Relaxed structures from a DFT study of an ordered alloy with Ga on 1 of 8 In sites in InP (F-43m); neutral In7GaP8 cell of symmetry F-43m, in shear on (111) along [11-2]

They can include metastable forms, forms that only their symmetry keeps from distorting, and reference structures, such as a clean host or a free molecule. Many lattices were held, and may come from another functional.

The crystal with its guest (In7GaP8), relaxed in r2SCAN with the lattice free:
{"group": "F-43m", "cell": {"a": 11.701}, "sites": [["Ga", "4a", 0, 0, 0], ["In", "4b", 0, 0, 0.5], ["In", "24g", 0.0004, 0.25, 0.75], ["P", "16e", 0.1196, 0.1196, 0.8804], ["P", "16e", 0.125, 0.125, 0.375]]}

The crystal with its guest (In7GaP8), relaxed in r2SCAN with its shear strain held at 1.4% and its other strains free:
{"group": "Cm", "cell": {"a": 14.267, "b": 8.291, "c": 8.324, "beta": 125.55}, "sites": [["Ga", "2a", 0.5, 0.5, 0], ["In", "2a", 0.0002, 0.5, 0.0001], ["In", "2a", 0.4993, 0.5, 0.4992], ["In", "2a", 0.4998, 0, 0.4997], ["In", "4b", 0.2498, 0.2503, 0.9999], ["In", "4b", 0.2499, 0.2504, 0.4994], ["P", "2a", 0.3752, 0, 0.6254], ["P", "2a", 0.3753, 0, 0.1254], ["P", "2a", 0.3805, 0.5, 0.1198], ["P", "2a", 0.3805, 0.5, 0.6415], ["P", "4b", 0.1199, 0.2392, 0.12], ["P", "4b", 0.125, 0.25, 0.6252]]}

The crystal with its guest (In7GaP8), relaxed in r2SCAN with its shear strain held at 3.5% and its other strains free:
{"group": "Cm", "cell": {"a": 14.171, "b": 8.316, "c": 8.397, "beta": 125.99}, "sites": [["Ga", "2a", 0, 0, 0.0001], ["In", "2a", 0, 0.5, 0.9996], ["In", "2a", 0.4989, 0.5, 0.4986], ["In", "2a", 0.4996, 0, 0.4991], ["In", "4b", 0.2495, 0.2503, 0.9993], ["In", "4b", 0.2497, 0.2504, 0.4991], ["P", "2a", 0.3755, 0, 0.6259], ["P", "2a", 0.3756, 0, 0.1258], ["P", "2a", 0.3806, 0.5, 0.1201], ["P", "2a", 0.3807, 0.5, 0.6422], ["P", "4b", 0.1202, 0.2393, 0.1205], ["P", "4b", 0.1251, 0.2499, 0.6254]]}

The crystal with its guest (In7GaP8), relaxed in r2SCAN with its shear strain held at 7% and its other strains free:
{"group": "Cm", "cell": {"a": 14.03, "b": 8.362, "c": 8.521, "beta": 126.86}, "sites": [["Ga", "2a", 0.5, 0.5, 0], ["In", "2a", 0.4982, 0.5, 0.4978], ["In", "2a", 0.499, 0, 0.4985], ["In", "2a", 0.4997, 0, 0.9991], ["In", "4b", 0.2491, 0.2502, 0.9985], ["In", "4b", 0.2492, 0.2504, 0.4987], ["P", "2a", 0.3761, 0, 0.6267], ["P", "2a", 0.3761, 0, 0.1265], ["P", "2a", 0.3809, 0.5, 0.1204], ["P", "2a", 0.3811, 0.5, 0.6428], ["P", "4b", 0.1207, 0.2392, 0.1211], ["P", "4b", 0.1254, 0.2497, 0.6258]]}

The crystal with its guest (In7GaP8), relaxed in r2SCAN with its shear strain held at 10.5% and its other strains free:
{"group": "Cm", "cell": {"a": 13.9, "b": 8.411, "c": 8.645, "beta": 127.8}, "sites": [["Ga", "2a", 0.4999, 0.5, 0], ["In", "2a", 0.4976, 0.5, 0.4972], ["In", "2a", 0.4985, 0, 0.4978], ["In", "2a", 0.4994, 0, 0.9987], ["In", "4b", 0.2486, 0.2502, 0.9978], ["In", "4b", 0.2489, 0.2505, 0.4983], ["P", "2a", 0.3766, 0, 0.6274], ["P", "2a", 0.3767, 0, 0.1269], ["P", "2a", 0.3812, 0.5, 0.1207], ["P", "2a", 0.3815, 0.5, 0.6435], ["P", "4b", 0.1212, 0.2392, 0.1217], ["P", "4b", 0.1256, 0.2497, 0.6261]]}

The crystal with its guest (In7GaP8), relaxed in r2SCAN with its shear strain held at 14% and its other strains free:
{"group": "Cm", "cell": {"a": 13.784, "b": 8.459, "c": 8.769, "beta": 128.82}, "sites": [["Ga", "2a", 0.4998, 0.5, 0.0002], ["In", "2a", 0.497, 0.5, 0.4966], ["In", "2a", 0.4979, 0, 0.497], ["In", "2a", 0.499, 0, 0.9981], ["In", "4b", 0.2481, 0.2502, 0.9971], ["In", "4b", 0.2484, 0.2505, 0.4979], ["P", "2a", 0.3772, 0, 0.628], ["P", "2a", 0.3772, 0, 0.1273], ["P", "2a", 0.3816, 0.5, 0.1212], ["P", "2a", 0.3821, 0.5, 0.6444], ["P", "4b", 0.1217, 0.2391, 0.1223], ["P", "4b", 0.1259, 0.2496, 0.6263]]}

The crystal with its guest (In7GaP8), relaxed in r2SCAN with its shear strain held at 17.5% and its other strains free:
{"group": "Cm", "cell": {"a": 13.677, "b": 8.507, "c": 8.891, "beta": 129.9}, "sites": [["Ga", "2a", 0.4998, 0.5, 0.0002], ["In", "2a", 0.4963, 0.5, 0.4959], ["In", "2a", 0.4972, 0, 0.4965], ["In", "2a", 0.4984, 0, 0.9977], ["In", "4b", 0.2476, 0.2503, 0.9966], ["In", "4b", 0.248, 0.2507, 0.4976], ["P", "2a", 0.3777, 0, 0.6287], ["P", "2a", 0.3778, 0, 0.1278], ["P", "2a", 0.3821, 0.5, 0.1213], ["P", "2a", 0.3828, 0.5, 0.6451], ["P", "4b", 0.1222, 0.2392, 0.1227], ["P", "4b", 0.1261, 0.2495, 0.6265]]}

The crystal with its guest (In7GaP8), relaxed in r2SCAN with its shear strain held at 21% and its other strains free:
{"group": "Cm", "cell": {"a": 13.58, "b": 8.555, "c": 9.013, "beta": 131.02}, "sites": [["Ga", "2a", 0.4997, 0.5, 0.0001], ["In", "2a", 0.4958, 0.5, 0.4954], ["In", "2a", 0.4964, 0, 0.4958], ["In", "2a", 0.4978, 0, 0.9972], ["In", "4b", 0.247, 0.2504, 0.9961], ["In", "4b", 0.2475, 0.2508, 0.4973], ["P", "2a", 0.3783, 0, 0.1281], ["P", "2a", 0.3783, 0, 0.6293], ["P", "2a", 0.3828, 0.5, 0.1217], ["P", "2a", 0.3835, 0.5, 0.6459], ["P", "4b", 0.1228, 0.2392, 0.1232], ["P", "4b", 0.1264, 0.2495, 0.6267]]}

The crystal with its guest (In7GaP8), relaxed in r2SCAN with its shear strain held at 24.5% and its other strains free:
{"group": "Cm", "cell": {"a": 13.494, "b": 8.6, "c": 9.134, "beta": 132.17}, "sites": [["Ga", "2a", 0.4997, 0.5, 0.0001], ["In", "2a", 0.4951, 0.5, 0.4948], ["In", "2a", 0.4954, 0, 0.495], ["In", "2a", 0.497, 0, 0.9966], ["In", "4b", 0.2464, 0.2506, 0.9956], ["In", "4b", 0.2469, 0.2509, 0.497], ["P", "2a", 0.3789, 0, 0.1284], ["P", "2a", 0.3789, 0, 0.63], ["P", "2a", 0.3837, 0.5, 0.1222], ["P", "2a", 0.3844, 0.5, 0.6469], ["P", "4b", 0.1234, 0.2393, 0.1237], ["P", "4b", 0.1266, 0.2495, 0.6268]]}

The crystal with its guest (In7GaP8), relaxed in r2SCAN with its shear strain held at 28% and its other strains free:
{"group": "Cm", "cell": {"a": 13.42, "b": 8.639, "c": 9.257, "beta": 133.33}, "sites": [["Ga", "2a", 0.499, 0.5, 0.9992], ["In", "2a", 0.4943, 0.5, 0.4941], ["In", "2a", 0.4945, 0, 0.4942], ["In", "2a", 0.4964, 0, 0.996], ["In", "4b", 0.2459, 0.2507, 0.9952], ["In", "4b", 0.2461, 0.2509, 0.4963], ["P", "2a", 0.3799, 0, 0.1291], ["P", "2a", 0.3799, 0, 0.631], ["P", "2a", 0.3848, 0.5, 0.1229], ["P", "2a", 0.3852, 0.5, 0.6478], ["P", "4b", 0.124, 0.2393, 0.1242], ["P", "4b", 0.1271, 0.2493, 0.6272]]}

The crystal with its guest (In7GaP8), relaxed in r2SCAN with its shear strain held at 31.5% and its other strains free:
{"group": "Cm", "cell": {"a": 13.358, "b": 8.673, "c": 9.381, "beta": 134.52}, "sites": [["Ga", "2a", 0.498, 0.5, 0.9982], ["In", "2a", 0.4932, 0.5, 0.4933], ["In", "2a", 0.4937, 0, 0.4934], ["In", "2a", 0.4957, 0, 0.9953], ["In", "4b", 0.2452, 0.2508, 0.4955], ["In", "4b", 0.2452, 0.2507, 0.9947], ["P", "2a", 0.3812, 0, 0.6321], ["P", "2a", 0.3812, 0, 0.1301], ["P", "2a", 0.3859, 0.5, 0.1236], ["P", "2a", 0.386, 0.5, 0.649], ["P", "4b", 0.1246, 0.2391, 0.1247], ["P", "4b", 0.1276, 0.2491, 0.6277]]}

The crystal with its guest (In7GaP8), relaxed in r2SCAN with its shear strain held at 35% and its other strains free:
{"group": "Cm", "cell": {"a": 13.279, "b": 8.696, "c": 9.294, "beta": 134.28}, "sites": [["Ga", "2a", 0.4997, 0.5, 0.0022], ["In", "2a", 0, 0.5, 0.0055], ["In", "2a", 0.0002, 0, 0.508], ["In", "2a", 0.0002, 0.5, 0.5088], ["In", "4b", 0.2496, 0.2491, 0.5053], ["In", "4b", 0.2507, 0.2507, 0.0068], ["P", "2a", 0.2365, 0, 0.3488], ["P", "2a", 0.2488, 0.5, 0.366], ["P", "2a", 0.251, 0, 0.8684], ["P", "2a", 0.2632, 0.5, 0.876], ["P", "4b", 0, 0.2512, 0.3721], ["P", "4b", 0.4998, 0.2608, 0.8739]]}

The crystal with its guest (In7GaP8), relaxed in r2SCAN with its shear strain held at 42% and its other strains free:
{"group": "Cm", "cell": {"a": 13.118, "b": 8.69, "c": 8.859, "beta": 131.83}, "sites": [["Ga", "2a", 0.4992, 0.5, 0.0013], ["In", "2a", 0.0005, 0.5, 0.0085], ["In", "2a", 0.0005, 0, 0.5144], ["In", "2a", 0.0014, 0.5, 0.5174], ["In", "4b", 0.2485, 0.2486, 0.5071], ["In", "4b", 0.2524, 0.2503, 0.0123], ["P", "2a", 0.2338, 0, 0.3406], ["P", "2a", 0.2473, 0.5, 0.3601], ["P", "2a", 0.2519, 0, 0.8646], ["P", "2a", 0.2651, 0.5, 0.8747], ["P", "4b", 0.4993, 0.2605, 0.8677], ["P", "4b", 0.4999, 0.2482, 0.3721]]}

The crystal with its guest (In7GaP8), relaxed in r2SCAN with its shear strain held at 38.5% and its other strains free:
{"group": "Cm", "cell": {"a": 13.195, "b": 8.698, "c": 9.074, "beta": 133.07}, "sites": [["Ga", "2a", 0.4995, 0.5, 0.0018], ["In", "2a", 0.0001, 0.5, 0.0067], ["In", "2a", 0.0004, 0.5, 0.5121], ["In", "2a", 0.0007, 0, 0.5117], ["In", "4b", 0.2491, 0.2491, 0.506], ["In", "4b", 0.2515, 0.2508, 0.0094], ["P", "2a", 0.2352, 0, 0.3452], ["P", "2a", 0.2481, 0.5, 0.3627], ["P", "2a", 0.2516, 0, 0.8674], ["P", "2a", 0.2639, 0.5, 0.8749], ["P", "4b", 0.0001, 0.2513, 0.3724], ["P", "4b", 0.4995, 0.2607, 0.871]]}

The crystal with its guest (In7GaP8), relaxed in PBEsol with the lattice free:
{"group": "F-43m", "cell": {"a": 11.65}, "sites": [["Ga", "4a", 0, 0, 0], ["In", "4b", 0, 0, 0.5], ["In", "24g", 0.0005, 0.25, 0.25], ["P", "16e", 0.1197, 0.1197, 0.1197], ["P", "16e", 0.125, 0.125, 0.625]]}

The crystal with its guest (In7GaP8), relaxed in PBEsol with its shear strain held at 1.4% and its other strains free:
{"group": "Cm", "cell": {"a": 14.204, "b": 8.254, "c": 8.287, "beta": 125.55}, "sites": [["Ga", "2a", 0.5, 0.5, 0], ["In", "2a", 0.0003, 0.5, 0.0001], ["In", "2a", 0.4993, 0.5, 0.4992], ["In", "2a", 0.4998, 0, 0.4996], ["In", "4b", 0.2498, 0.2505, 0.0001], ["In", "4b", 0.2499, 0.2505, 0.4992], ["P", "2a", 0.3752, 0, 0.6253], ["P", "2a", 0.3752, 0, 0.1254], ["P", "2a", 0.3804, 0.5, 0.12], ["P", "2a", 0.3805, 0.5, 0.6413], ["P", "4b", 0.1199, 0.2394, 0.12], ["P", "4b", 0.1251, 0.25, 0.6252]]}

The crystal with its guest (In7GaP8), relaxed in PBEsol with its shear strain held at 3.5% and its other strains free:
{"group": "Cm", "cell": {"a": 14.111, "b": 8.282, "c": 8.36, "beta": 126.0}, "sites": [["Ga", "2a", 0.4999, 0.5, 0.9999], ["In", "2a", 0.0002, 0.5, 0.9998], ["In", "2a", 0.4988, 0.5, 0.4985], ["In", "2a", 0.4995, 0, 0.4991], ["In", "4b", 0.2495, 0.2504, 0.9995], ["In", "4b", 0.2496, 0.2505, 0.4989], ["P", "2a", 0.3755, 0, 0.6259], ["P", "2a", 0.3756, 0, 0.1258], ["P", "2a", 0.3806, 0.5, 0.1202], ["P", "2a", 0.3807, 0.5, 0.6418], ["P", "4b", 0.1202, 0.2394, 0.1205], ["P", "4b", 0.1252, 0.2499, 0.6255]]}

The crystal with its guest (In7GaP8), relaxed in PBEsol with its shear strain held at 7% and its other strains free:
{"group": "Cm", "cell": {"a": 13.968, "b": 8.326, "c": 8.484, "beta": 126.85}, "sites": [["Ga", "2a", 0.4998, 0.5, 0.9998], ["In", "2a", 0.4981, 0.5, 0.4977], ["In", "2a", 0.499, 0, 0.4984], ["In", "2a", 0.4998, 0, 0.9992], ["In", "4b", 0.2491, 0.2504, 0.9986], ["In", "4b", 0.2492, 0.2506, 0.4984], ["P", "2a", 0.3761, 0, 0.6267], ["P", "2a", 0.3761, 0, 0.1264], ["P", "2a", 0.3809, 0.5, 0.1207], ["P", "2a", 0.3811, 0.5, 0.6426], ["P", "4b", 0.1207, 0.2394, 0.1212], ["P", "4b", 0.1255, 0.2497, 0.6259]]}

The crystal with its guest (In7GaP8), relaxed in PBEsol with its shear strain held at 10.5% and its other strains free:
{"group": "Cm", "cell": {"a": 13.838, "b": 8.374, "c": 8.606, "beta": 127.8}, "sites": [["Ga", "2a", 0.4996, 0.5, 0.9997], ["In", "2a", 0.4976, 0.5, 0.4971], ["In", "2a", 0.4985, 0, 0.4978], ["In", "2a", 0.4994, 0, 0.9986], ["In", "4b", 0.2486, 0.2504, 0.998], ["In", "4b", 0.2488, 0.2506, 0.498], ["P", "2a", 0.3766, 0, 0.6274], ["P", "2a", 0.3767, 0, 0.127], ["P", "2a", 0.3813, 0.5, 0.1211], ["P", "2a", 0.3816, 0.5, 0.6433], ["P", "4b", 0.1211, 0.2394, 0.1217], ["P", "4b", 0.1258, 0.2497, 0.6263]]}

The crystal with its guest (In7GaP8), relaxed in PBEsol with its shear strain held at 14% and its other strains free:
{"group": "Cm", "cell": {"a": 13.718, "b": 8.423, "c": 8.728, "beta": 128.82}, "sites": [["Ga", "2a", 0.4995, 0.5, 0.9995], ["In", "2a", 0.497, 0.5, 0.4966], ["In", "2a", 0.4979, 0, 0.4972], ["In", "2a", 0.4989, 0, 0.9981], ["In", "4b", 0.2481, 0.2504, 0.9974], ["In", "4b", 0.2483, 0.2507, 0.4975], ["P", "2a", 0.3771, 0, 0.628], ["P", "2a", 0.3772, 0, 0.1275], ["P", "2a", 0.3818, 0.5, 0.1216], ["P", "2a", 0.3822, 0.5, 0.644], ["P", "4b", 0.1216, 0.2394, 0.1221], ["P", "4b", 0.1261, 0.2496, 0.6266]]}

The crystal with its guest (In7GaP8), relaxed in PBEsol with its shear strain held at 17.5% and its other strains free:
{"group": "Cm", "cell": {"a": 13.611, "b": 8.472, "c": 8.848, "beta": 129.92}, "sites": [["Ga", "2a", 0.4992, 0.5, 0.9994], ["In", "2a", 0.4966, 0.5, 0.4962], ["In", "2a", 0.4974, 0, 0.4967], ["In", "2a", 0.4982, 0, 0.9975], ["In", "4b", 0.2476, 0.2505, 0.997], ["In", "4b", 0.2479, 0.2508, 0.4971], ["P", "2a", 0.3777, 0, 0.6284], ["P", "2a", 0.3777, 0, 0.128], ["P", "2a", 0.3824, 0.5, 0.1221], ["P", "2a", 0.3829, 0.5, 0.6447], ["P", "4b", 0.1219, 0.2394, 0.1224], ["P", "4b", 0.1266, 0.2496, 0.6269]]}

The crystal with its guest (In7GaP8), relaxed in PBEsol with its shear strain held at 21% and its other strains free:
{"group": "Cm", "cell": {"a": 13.513, "b": 8.523, "c": 8.968, "beta": 131.03}, "sites": [["Ga", "2a", 0.4991, 0.5, 0.9993], ["In", "2a", 0.4959, 0.5, 0.4955], ["In", "2a", 0.4966, 0, 0.4961], ["In", "2a", 0.4975, 0, 0.997], ["In", "4b", 0.247, 0.2507, 0.9965], ["In", "4b", 0.2474, 0.251, 0.4968], ["P", "2a", 0.3782, 0, 0.6291], ["P", "2a", 0.3783, 0, 0.1283], ["P", "2a", 0.3832, 0.5, 0.1225], ["P", "2a", 0.3838, 0.5, 0.6457], ["P", "4b", 0.1224, 0.2394, 0.1228], ["P", "4b", 0.1269, 0.2495, 0.6272]]}

The crystal with its guest (In7GaP8), relaxed in PBEsol with its shear strain held at 24.5% and its other strains free:
{"group": "Cm", "cell": {"a": 13.427, "b": 8.566, "c": 9.089, "beta": 132.18}, "sites": [["Ga", "2a", 0.4989, 0.5, 0.9991], ["In", "2a", 0.4952, 0.5, 0.4948], ["In", "2a", 0.4956, 0, 0.4952], ["In", "2a", 0.4967, 0, 0.9963], ["In", "4b", 0.2464, 0.2509, 0.996], ["In", "4b", 0.2467, 0.2512, 0.4963], ["P", "2a", 0.3789, 0, 0.6298], ["P", "2a", 0.3789, 0, 0.1286], ["P", "2a", 0.3843, 0.5, 0.1232], ["P", "2a", 0.3849, 0.5, 0.647], ["P", "4b", 0.1229, 0.2395, 0.1233], ["P", "4b", 0.1272, 0.2495, 0.6275]]}

The crystal with its guest (In7GaP8), relaxed in PBEsol with its shear strain held at 28% and its other strains free:
{"group": "Cm", "cell": {"a": 13.347, "b": 8.606, "c": 9.207, "beta": 133.35}, "sites": [["Ga", "2a", 0.4983, 0.5, 0.9985], ["In", "2a", 0.4944, 0.5, 0.4942], ["In", "2a", 0.4947, 0, 0.4944], ["In", "2a", 0.4956, 0, 0.9954], ["In", "4b", 0.2457, 0.2511, 0.9955], ["In", "4b", 0.246, 0.2514, 0.4956], ["P", "2a", 0.3797, 0, 0.1294], ["P", "2a", 0.3797, 0, 0.6304], ["P", "2a", 0.3857, 0.5, 0.1242], ["P", "2a", 0.3862, 0.5, 0.6483], ["P", "4b", 0.1234, 0.2395, 0.1236], ["P", "4b", 0.1278, 0.2495, 0.6279]]}

The crystal with its guest (In7GaP8), relaxed in PBEsol with its shear strain held at 35% and its other strains free:
{"group": "Cm", "cell": {"a": 13.196, "b": 8.65, "c": 9.231, "beta": 134.26}, "sites": [["Ga", "2a", 0.4999, 0.5, 0.0032], ["In", "2a", 0.0001, 0.5, 0.5093], ["In", "2a", 0.0001, 0, 0.5086], ["In", "2a", 0.0002, 0.5, 0.0069], ["In", "4b", 0.2501, 0.2485, 0.5066], ["In", "4b", 0.2501, 0.2513, 0.0066], ["P", "2a", 0.237, 0, 0.3477], ["P", "2a", 0.2492, 0.5, 0.3664], ["P", "2a", 0.2507, 0, 0.8677], ["P", "2a", 0.2626, 0.5, 0.8734], ["P", "4b", 0.4999, 0.2604, 0.8742], ["P", "4b", 0.4999, 0.2491, 0.3709]]}

The crystal with its guest (In7GaP8), relaxed in PBEsol with its shear strain held at 38.5% and its other strains free:
{"group": "Cm", "cell": {"a": 13.097, "b": 8.658, "c": 8.997, "beta": 133.05}, "sites": [["Ga", "2a", 0.4997, 0.5, 0.004], ["In", "2a", 0.0002, 0, 0.5107], ["In", "2a", 0.0003, 0.5, 0.0083], ["In", "2a", 0.0006, 0.5, 0.5136], ["In", "4b", 0.25, 0.2486, 0.508], ["In", "4b", 0.2506, 0.2509, 0.009], ["P", "2a", 0.2361, 0, 0.3445], ["P", "2a", 0.2488, 0.5, 0.3634], ["P", "2a", 0.2507, 0, 0.865], ["P", "2a", 0.2633, 0.5, 0.8728], ["P", "4b", 0.4997, 0.2604, 0.8718], ["P", "4b", 0.4999, 0.2485, 0.37]]}

The crystal with its guest (In7GaP8), relaxed in PBEsol with its shear strain held at 31.5% and its other strains free:
{"group": "Cm", "cell": {"a": 13.28, "b": 8.633, "c": 9.328, "beta": 134.54}, "sites": [["Ga", "2a", 0.4976, 0.5, 0.9978], ["In", "2a", 0.4928, 0.5, 0.4924], ["In", "2a", 0.4931, 0, 0.4933], ["In", "2a", 0.4947, 0, 0.9944], ["In", "4b", 0.2448, 0.251, 0.9947], ["In", "4b", 0.2448, 0.2516, 0.4948], ["P", "2a", 0.3807, 0, 0.6315], ["P", "2a", 0.3817, 0, 0.1311], ["P", "2a", 0.387, 0.5, 0.1248], ["P", "2a", 0.3878, 0.5, 0.6501], ["P", "4b", 0.1245, 0.2395, 0.1246], ["P", "4b", 0.1282, 0.2494, 0.6283]]}

The crystal with its guest (In7GaP8), relaxed in RPBE with the lattice free:
{"group": "F-43m", "cell": {"a": 11.922}, "sites": [["Ga", "4a", 0, 0, 0], ["In", "4b", 0, 0, 0.5], ["In", "24g", 0.0002, 0.25, 0.25], ["P", "16e", 0.1199, 0.1199, 0.1199], ["P", "16e", 0.1249, 0.1249, 0.6249]]}

The crystal with its guest (In7GaP8), relaxed in RPBE with its shear strain held at 1.4% and its other strains free:
{"group": "Cm", "cell": {"a": 14.536, "b": 8.446, "c": 8.481, "beta": 125.54}, "sites": [["Ga", "2a", 0, 0, 0], ["In", "2a", 0, 0.5, 0.9999], ["In", "2a", 0.4996, 0.5, 0.4995], ["In", "2a", 0.4998, 0, 0.4997], ["In", "4b", 0.2498, 0.2502, 0.9998], ["In", "4b", 0.2499, 0.2502, 0.4996], ["P", "2a", 0.3752, 0, 0.6253], ["P", "2a", 0.3753, 0, 0.1255], ["P", "2a", 0.3802, 0.5, 0.1201], ["P", "2a", 0.3802, 0.5, 0.6406], ["P", "4b", 0.1201, 0.2398, 0.1202], ["P", "4b", 0.125, 0.2501, 0.6252]]}

The crystal with its guest (In7GaP8), relaxed in RPBE with its shear strain held at 3.5% and its other strains free:
{"group": "Cm", "cell": {"a": 14.44, "b": 8.471, "c": 8.556, "beta": 125.99}, "sites": [["Ga", "2a", 0.5, 0.5, 0], ["In", "2a", 0.4992, 0.5, 0.499], ["In", "2a", 0.4996, 0, 0.4992], ["In", "2a", 0.4998, 0, 0.9995], ["In", "4b", 0.2496, 0.2501, 0.9993], ["In", "4b", 0.2497, 0.2502, 0.4993], ["P", "2a", 0.3755, 0, 0.6258], ["P", "2a", 0.3755, 0, 0.1259], ["P", "2a", 0.3803, 0.5, 0.1203], ["P", "2a", 0.3804, 0.5, 0.6411], ["P", "4b", 0.1204, 0.2398, 0.1206], ["P", "4b", 0.1252, 0.25, 0.6254]]}

The crystal with its guest (In7GaP8), relaxed in RPBE with its shear strain held at 7% and its other strains free:
{"group": "Cm", "cell": {"a": 14.294, "b": 8.516, "c": 8.684, "beta": 126.81}, "sites": [["Ga", "2a", 0.4999, 0.5, 0.9999], ["In", "2a", 0.4986, 0.5, 0.4982], ["In", "2a", 0.4991, 0, 0.4985], ["In", "2a", 0.4996, 0, 0.9989], ["In", "4b", 0.2492, 0.2501, 0.9985], ["In", "4b", 0.2493, 0.2502, 0.4988], ["P", "2a", 0.376, 0, 0.6266], ["P", "2a", 0.3761, 0, 0.1265], ["P", "2a", 0.3806, 0.5, 0.1207], ["P", "2a", 0.3808, 0.5, 0.6419], ["P", "4b", 0.1208, 0.2397, 0.1213], ["P", "4b", 0.1254, 0.2499, 0.6258]]}

The crystal with its guest (In7GaP8), relaxed in RPBE with its shear strain held at 10.5% and its other strains free:
{"group": "Cm", "cell": {"a": 14.168, "b": 8.56, "c": 8.813, "beta": 127.77}, "sites": [["Ga", "2a", 0.4998, 0.5, 0.9999], ["In", "2a", 0.4981, 0.5, 0.4976], ["In", "2a", 0.4985, 0, 0.4979], ["In", "2a", 0.4992, 0, 0.9985], ["In", "4b", 0.2487, 0.2501, 0.9979], ["In", "4b", 0.2489, 0.2503, 0.4984], ["P", "2a", 0.3765, 0, 0.6273], ["P", "2a", 0.3766, 0, 0.1269], ["P", "2a", 0.3809, 0.5, 0.121], ["P", "2a", 0.3812, 0.5, 0.6424], ["P", "4b", 0.1213, 0.2397, 0.1218], ["P", "4b", 0.1257, 0.2498, 0.6262]]}

The crystal with its guest (In7GaP8), relaxed in RPBE with its shear strain held at 14% and its other strains free:
{"group": "Cm", "cell": {"a": 14.051, "b": 8.606, "c": 8.941, "beta": 128.78}, "sites": [["Ga", "2a", 0.4997, 0.5, 0.9999], ["In", "2a", 0.4975, 0.5, 0.4971], ["In", "2a", 0.498, 0, 0.4973], ["In", "2a", 0.4988, 0, 0.998], ["In", "4b", 0.2482, 0.2501, 0.9973], ["In", "4b", 0.2485, 0.2504, 0.4981], ["P", "2a", 0.3771, 0, 0.6279], ["P", "2a", 0.3771, 0, 0.1274], ["P", "2a", 0.3813, 0.5, 0.1213], ["P", "2a", 0.3816, 0.5, 0.643], ["P", "4b", 0.1217, 0.2396, 0.1222], ["P", "4b", 0.126, 0.2497, 0.6264]]}

The crystal with its guest (In7GaP8), relaxed in RPBE with its shear strain held at 17.5% and its other strains free:
{"group": "Cm", "cell": {"a": 13.949, "b": 8.654, "c": 9.069, "beta": 129.86}, "sites": [["Ga", "2a", 0.4995, 0.5, 0.9999], ["In", "2a", 0.497, 0.5, 0.4967], ["In", "2a", 0.4975, 0, 0.4968], ["In", "2a", 0.4982, 0, 0.9975], ["In", "4b", 0.2477, 0.2502, 0.9968], ["In", "4b", 0.2481, 0.2505, 0.4977], ["P", "2a", 0.3776, 0, 0.1277], ["P", "2a", 0.3777, 0, 0.6284], ["P", "2a", 0.3818, 0.5, 0.1217], ["P", "2a", 0.3822, 0.5, 0.6437], ["P", "4b", 0.1222, 0.2396, 0.1226], ["P", "4b", 0.1263, 0.2496, 0.6267]]}

The crystal with its guest (In7GaP8), relaxed in RPBE with its shear strain held at 21% and its other strains free:
{"group": "Cm", "cell": {"a": 13.856, "b": 8.698, "c": 9.195, "beta": 130.99}, "sites": [["Ga", "2a", 0.4993, 0.5, 0.9995], ["In", "2a", 0.4964, 0.5, 0.4961], ["In", "2a", 0.4968, 0, 0.4963], ["In", "2a", 0.4977, 0, 0.9972], ["In", "4b", 0.2472, 0.2502, 0.9964], ["In", "4b", 0.2475, 0.2505, 0.4974], ["P", "2a", 0.3782, 0, 0.6291], ["P", "2a", 0.3783, 0, 0.1283], ["P", "2a", 0.3824, 0.5, 0.1219], ["P", "2a", 0.3828, 0.5, 0.6442], ["P", "4b", 0.1227, 0.2395, 0.123], ["P", "4b", 0.1266, 0.2495, 0.6269]]}

The crystal with its guest (In7GaP8), relaxed in RPBE with its shear strain held at 24.5% and its other strains free:
{"group": "Cm", "cell": {"a": 13.773, "b": 8.74, "c": 9.322, "beta": 132.13}, "sites": [["Ga", "2a", 0.4991, 0.5, 0.9993], ["In", "2a", 0.4957, 0.5, 0.4954], ["In", "2a", 0.496, 0, 0.4956], ["In", "2a", 0.4969, 0, 0.9966], ["In", "4b", 0.2466, 0.2504, 0.9958], ["In", "4b", 0.2469, 0.2507, 0.4969], ["P", "2a", 0.3789, 0, 0.6297], ["P", "2a", 0.3789, 0, 0.1287], ["P", "2a", 0.3832, 0.5, 0.1224], ["P", "2a", 0.3837, 0.5, 0.6452], ["P", "4b", 0.1232, 0.2395, 0.1236], ["P", "4b", 0.127, 0.2495, 0.6272]]}

The crystal with its guest (In7GaP8), relaxed in RPBE with its shear strain held at 28% and its other strains free:
{"group": "Cm", "cell": {"a": 13.703, "b": 8.78, "c": 9.45, "beta": 133.31}, "sites": [["Ga", "2a", 0.4988, 0.5, 0.9989], ["In", "2a", 0.495, 0, 0.4946], ["In", "2a", 0.4951, 0.5, 0.4951], ["In", "2a", 0.4961, 0, 0.9957], ["In", "4b", 0.246, 0.2506, 0.9954], ["In", "4b", 0.2462, 0.2508, 0.4964], ["P", "2a", 0.3796, 0, 0.6303], ["P", "2a", 0.3797, 0, 0.1292], ["P", "2a", 0.3843, 0.5, 0.1231], ["P", "2a", 0.3847, 0.5, 0.6463], ["P", "4b", 0.1238, 0.2395, 0.124], ["P", "4b", 0.1274, 0.2495, 0.6275]]}

The crystal with its guest (In7GaP8), relaxed in RPBE with its shear strain held at 31.5% and its other strains free:
{"group": "Cm", "cell": {"a": 13.644, "b": 8.811, "c": 9.578, "beta": 134.49}, "sites": [["Ga", "2a", 0.4983, 0.5, 0.9984], ["In", "2a", 0.4938, 0, 0.4937], ["In", "2a", 0.4941, 0.5, 0.494], ["In", "2a", 0.4952, 0, 0.9951], ["In", "4b", 0.2452, 0.2508, 0.9947], ["In", "4b", 0.2454, 0.2509, 0.4957], ["P", "2a", 0.3806, 0, 0.1299], ["P", "2a", 0.3806, 0, 0.6314], ["P", "2a", 0.3855, 0.5, 0.1237], ["P", "2a", 0.3858, 0.5, 0.6478], ["P", "4b", 0.1247, 0.2396, 0.1247], ["P", "4b", 0.1278, 0.2494, 0.6278]]}
